Relaxed point defects in Hf2Te3 (R-3)

Each is one defect in a periodic cell, named by the atoms that it adds and removes. Nearby atoms may have rearranged, and its site needn't be the most stable one. Unless it was free, the lattice is the bulk crystal's, which may come from another functional.

One interstitial Cl atom (ClHf28Te42), relaxed in r2SCAN+rVV10 with the lattice free:
71
Lattice="7.0168 8.1023 6.5775 10.5252 -2.0256 -6.5776 -3.5084 10.1279 -6.5776" pbc="T T T"
Te 4.833 8.457 -11.356
Hf 7.273 8.061 -9.952
Te 5.802 6.114 -8.31
Te 2.347 8.031 -8.31
Te 5.933 10.138 -8.163
Te 9.333 12.147 -8.194
Te 9.391 7.966 -8.063
Te 9.548 4.033 -8.03
Hf 7.01 4.07 -6.618
Hf 3.513 10.099 -6.618
Hf 10.549 10.096 -6.554
Hf -3.476 10.151 -6.554
Cl 10.538 14.177 -6.102
Te 4.574 4.081 -5.059
Te 1.267 6.16 -5.059
Te -2.233 7.996 -5.077
Te 4.721 7.984 -5.059
Te 8.062 10.097 -5.077
Te 11.801 0.1 -4.994
Te 8.24 2.027 -5.01
Te 11.615 4.079 -4.988
Te 8.195 6.15 -5.017
Te 11.748 7.968 -4.994
Te 1.119 10.085 -5.017
Te 4.667 12.186 -5.01
Te 11.944 11.85 -4.779
Te 7.819 14.123 -4.779
Hf 10.538 14.177 -3.706
Hf 14.046 4.049 -3.406
Hf 0.063 4.12 -3.398
Hf 6.943 4.058 -3.398
Hf 10.381 9.935 -3.375
Hf 3.557 10.048 -3.398
Hf 6.942 16.434 -3.375
Hf 3.566 2.054 -3.29
Hf 10.516 2.069 -3.26
Hf 0.016 8.047 -3.29
Hf 6.981 8.124 -3.29
Hf 14.096 8.096 -3.26
Hf 3.492 14.136 -3.26
Hf 6.922 0.224 -3.151
Hf 3.521 6.075 -3.181
Hf 10.454 6.102 -3.171
Hf 6.887 11.946 -3.152
Hf 0.031 12.066 -3.171
Hf 14.295 12.131 -3.152
Te 9.43 12.182 -1.732
Te 9.257 3.998 -1.56
Te 12.89 6.108 -1.616
Te 16.396 8.223 -1.56
Te 12.85 10.057 -1.585
Te 2.452 12.081 -1.56
Te 5.813 14.235 -1.585
Te 2.373 16.174 -1.616
Te 2.457 0.086 -1.485
Te 5.784 2.188 -1.452
Te 2.323 3.992 -1.549
Te 5.924 6.079 -1.549
Te 9.24 8.148 -1.485
Te 2.316 8.154 -1.549
Te 5.756 9.979 -1.452
Hf 3.521 6.075 0.045
Hf 10.506 6.08 0.024
Hf 7.057 12.158 -0.04
Te 11.751 8.234 1.501
Te 4.711 3.955 1.59
Te 8.064 6.105 1.583
Te 4.762 8.166 1.59
Te 8.265 10.092 1.56
Te 4.672 12.114 1.567
Hf 7.095 8.159 3.406
